Relaxed structures: Pbca ZnAs(100) on P42/nmc ZrO2(001)

1 cell of ZnAs(100) on 4 of ZrO2(001), with [010] along [100]; the film is strained by −0.3% and −4.5% in the plane and +2.2% along its normal. The learned potential PET-MAD placed the film on the substrate, for up to three pairs of terminations. DFT then relaxed up to 6 Å on each side of the interface, with the rest of the substrate held and the rest of the film rigid, and the same atoms of each slab alone.

The interface (32 As, 56 O, 32 Zn and 28 Zr atoms), relaxed in r2SCAN+rVV10:
148
Lattice="7.1917 0 0 0 7.1917 0 0 0 56" pbc="T T F"
O 1.779 0.008 7.275
O 5.375 0.008 7.275
O 1.779 3.603 7.275
O 5.375 3.603 7.275
Zr 1.781 1.804 8.223
Zr 5.377 1.804 8.223
Zr 1.781 5.4 8.223
Zr 5.377 5.4 8.223
O 3.58 1.808 9.16
O 7.176 1.808 9.16
O 3.58 5.404 9.16
O 7.176 5.404 9.16
O 1.781 0.009 9.892
O 5.377 0.009 9.892
O 1.781 3.605 9.892
O 5.377 3.605 9.892
Zr 3.577 0.001 10.862
Zr 7.173 0.001 10.862
Zr 3.577 3.597 10.862
Zr 7.173 3.597 10.862
O 3.589 1.799 11.867
O 7.185 1.799 11.867
O 3.589 5.395 11.867
O 7.185 5.395 11.867
O 1.796 0 12.472
O 5.392 0 12.472
O 1.796 3.596 12.472
O 5.392 3.596 12.472
Zr 1.798 1.798 13.482
Zr 5.394 1.798 13.482
Zr 1.798 5.394 13.482
Zr 5.394 5.394 13.482
O 0 1.798 14.523
O 3.596 1.798 14.523
O 0 5.394 14.523
O 3.596 5.394 14.523
O 1.798 0 15.041
O 5.394 0 15.041
O 1.798 3.596 15.041
O 5.394 3.596 15.041
Zr 0 0 16.082
Zr 3.596 0 16.082
Zr 0 3.596 16.082
Zr 3.596 3.596 16.082
O 0 1.798 17.123
O 3.596 1.798 17.123
O 0 5.394 17.123
O 3.596 5.394 17.123
O 1.798 0 17.642
O 5.394 0 17.642
O 1.798 3.596 17.642
O 5.394 3.596 17.642
Zr 1.798 1.798 18.683
Zr 5.394 1.798 18.683
Zr 1.798 5.394 18.683
Zr 5.394 5.394 18.683
O 0.006 1.739 19.681
O 3.594 1.88 19.703
O 3.599 5.336 19.674
O 7.184 5.476 19.713
O 1.83 0.008 20.261
O 5.337 0.051 20.339
O 5.437 3.604 20.267
O 1.735 3.65 20.34
Zr 0.025 0.055 21.234
Zr 3.624 3.627 21.22
Zr 3.566 0.071 21.368
Zr 7.171 3.686 21.385
O 3.215 1.899 22.245
O 3.558 5.397 22.223
O 7.092 1.822 22.263
O 6.905 5.51 22.3
O 1.666 7.141 22.948
O 5.211 3.542 22.955
O 5.006 0.138 23.155
O 1.444 3.733 23.188
Zr 1.696 1.819 23.838
Zr 5.018 5.409 23.844
Zr 5.364 1.897 24.111
Zr 1.338 5.531 24.13
O 7.181 1.542 24.821
O 6.695 5.338 24.87
O 3.401 1.833 24.975
O 3.308 5.336 24.962
As 5.748 3.365 26.636
As 1.08 6.954 26.672
Zn 2.862 1.303 26.868
Zn 3.921 4.853 26.852
Zn 0.542 3.578 28.015
Zn 6.272 7.156 28.012
As 4.72 1.832 28.231
As 2.116 5.428 28.261
As 1.065 1.798 29.628
As 5.764 5.387 29.633
Zn 4.322 3.468 30.126
Zn 2.507 7.073 30.143
Zn 6.131 1.56 30.759
Zn 0.703 5.153 30.757
As 2.15 3.262 31.231
As 4.685 6.86 31.23
As 5.749 3.289 32.516
As 1.089 6.885 32.515
Zn 2.485 1.605 33.084
Zn 4.337 5.203 33.078
Zn 6.087 7.11 33.546
Zn 0.746 3.505 33.552
As 4.678 1.83 34.113
As 2.143 5.417 34.114
As 1.079 1.831 35.409
As 5.74 5.418 35.401
Zn 4.341 3.509 35.971
Zn 2.486 7.106 35.972
Zn 6.078 1.611 36.439
Zn 0.738 5.199 36.444
As 2.153 3.287 37.007
As 4.684 6.887 37
As 5.749 3.289 38.3
As 1.089 6.885 38.298
Zn 2.485 1.605 38.868
Zn 4.337 5.203 38.861
Zn 0.746 3.505 39.336
Zn 6.087 7.11 39.33
As 4.678 1.83 39.897
As 2.143 5.417 39.898
As 1.079 1.831 41.193
As 5.74 5.418 41.185
Zn 4.341 3.509 41.755
Zn 2.486 7.106 41.755
Zn 6.078 1.611 42.222
Zn 0.738 5.199 42.227
As 2.153 3.287 42.79
As 4.684 6.887 42.784
As 5.758 3.316 44.03
As 1.077 6.906 44.031
Zn 2.481 1.592 44.681
Zn 4.351 5.195 44.678
Zn 0.762 3.481 45.059
Zn 6.07 7.08 45.051
As 4.694 1.875 45.644
As 2.138 5.466 45.647
As 1.147 1.9 47.073
As 5.686 5.494 47.067
Zn 2.733 0.04 47.358
Zn 4.106 3.634 47.36
Zn 6.119 1.185 47.66
Zn 0.714 4.783 47.666
As 2.197 3.313 48.792
As 4.642 6.906 48.789

The strained slab of Pbca ZnAs(100) alone (32 As and 32 Zn atoms), relaxed in r2SCAN+rVV10:
64
Lattice="7.1917 0 0 0 7.1917 0 0 0 35.84" pbc="T T F"
As 5.769 3.381 6.768
As 1.049 6.978 6.769
Zn 2.489 1.3 7.894
Zn 4.333 4.898 7.893
Zn 6.339 0.075 8.22
Zn 0.481 3.669 8.216
As 4.735 1.943 8.489
As 2.084 5.537 8.488
As 1.072 1.924 9.939
As 5.745 5.519 9.94
Zn 4.348 3.527 10.477
Zn 2.469 7.124 10.474
Zn 6.051 1.659 10.91
Zn 0.768 5.254 10.907
As 2.156 3.369 11.537
As 4.659 6.965 11.534
As 5.739 3.347 12.785
As 1.08 6.943 12.783
Zn 4.328 5.262 13.346
Zn 2.476 1.663 13.353
Zn 0.737 3.564 13.82
Zn 6.078 7.168 13.815
As 4.668 1.888 14.382
As 2.134 5.475 14.383
As 1.069 1.889 15.678
As 5.731 5.476 15.67
Zn 4.332 3.567 16.24
Zn 2.477 7.165 16.24
Zn 6.069 1.669 16.707
Zn 0.729 5.257 16.712
As 2.144 3.345 17.275
As 4.674 6.945 17.269
As 5.739 3.347 18.569
As 1.08 6.943 18.567
Zn 2.476 1.663 19.136
Zn 4.328 5.262 19.13
Zn 0.737 3.564 19.604
Zn 6.078 7.168 19.599
As 4.668 1.888 20.165
As 2.134 5.475 20.166
As 1.069 1.889 21.462
As 5.731 5.476 21.453
Zn 4.332 3.567 22.023
Zn 2.477 7.165 22.024
Zn 6.069 1.669 22.491
Zn 0.729 5.257 22.496
As 2.144 3.345 23.059
As 4.674 6.945 23.053
As 5.748 3.375 24.299
As 1.067 6.964 24.3
Zn 2.471 1.65 24.95
Zn 4.342 5.253 24.947
Zn 0.753 3.539 25.327
Zn 6.061 7.138 25.32
As 4.685 1.933 25.913
As 2.128 5.525 25.916
As 1.138 1.958 27.342
As 5.676 5.552 27.335
Zn 2.723 0.099 27.627
Zn 4.097 3.692 27.629
Zn 6.11 1.243 27.928
Zn 0.704 4.842 27.934
As 2.188 3.372 29.061
As 4.633 6.964 29.058
